Relaxed structures from a DFT study of gaseous Ni(MeCp)(allyl); name: (allyl)(methylcyclopentadienyl)nickel

They can include metastable forms and fragments. An ion may have rearranged or come apart. Learned potentials proposed many of the starting structures.

The neutral form of Ni(MeCp)(allyl) (9 C, 12 H and 1 Ni atoms, singlet), relaxed in ωB97X-D3(BJ):
22
pbc="F F F"
Ni -0.172 0.572 -0.065
C 0.929 -0.37 1.464
C 0.337 -1.335 0.594
C 1.068 -2.386 -0.193
C -1.098 -1.231 0.722
C -1.383 -0.155 1.577
C -0.127 0.414 2.004
H 1.997 -0.225 1.628
H 0.518 -2.65 -1.109
H 1.188 -3.307 0.403
H 2.07 -2.039 -0.484
H -1.821 -1.857 0.2
H -2.372 0.215 1.848
H -0.016 1.261 2.68
C -0.296 2.495 -0.547
C -0.625 1.634 -1.622
C 0.343 0.66 -1.973
H -1.076 3.124 -0.107
H 0.728 2.871 -0.443
H -1.661 1.539 -1.964
H 1.408 0.92 -1.961
H 0.064 -0.151 -2.652

The cation of Ni(MeCp)(allyl) (9 C, 12 H and 1 Ni atoms, charge +1, doublet), relaxed in ωB97X-D3(BJ):
22
pbc="F F F"
Ni -0.419 -0.448 -1.035
C 0.879 -0.15 0.735
C 0.268 -1.387 0.782
C 0.922 -2.735 0.789
C -1.191 -1.158 0.848
C -1.431 0.195 0.868
C -0.124 0.964 0.969
H 1.959 0.008 0.695
H 0.394 -3.445 0.134
H 0.892 -3.148 1.81
H 1.973 -2.671 0.478
H -1.945 -1.948 0.886
H -2.418 0.662 0.925
H -0.002 1.349 2.001
C -0.018 2.123 -0.05
C -0.454 1.638 -1.425
C 0.371 1.035 -2.34
H -0.658 2.959 0.267
H 1.018 2.493 -0.078
H -1.483 1.873 -1.728
H 1.452 0.967 -2.174
H 0.014 0.825 -3.355

The anion of Ni(MeCp)(allyl) (9 C, 12 H and 1 Ni atoms, charge -1, doublet), relaxed in ωB97X-D3(BJ):
22
pbc="F F F"
Ni -0.315 -0.124 -0.522
C 1.808 0.199 -0.163
C 1.107 0.331 1.079
C 1.174 -0.618 2.246
C 0.428 1.586 1.052
C 0.709 2.224 -0.187
C 1.553 1.372 -0.94
H 2.476 -0.622 -0.432
H 0.21 -0.658 2.777
H 1.401 -1.642 1.906
H 1.953 -0.324 2.976
H -0.219 1.969 1.845
H 0.294 3.177 -0.525
H 1.914 1.557 -1.954
C -1.24 -0.928 -2.279
C -2.083 -0.676 -1.164
C -1.985 -1.341 0.086
H -1.372 -0.333 -3.19
H -0.795 -1.921 -2.42
H -2.767 0.184 -1.229
H -1.591 -2.364 0.138
H -2.658 -1.047 0.899
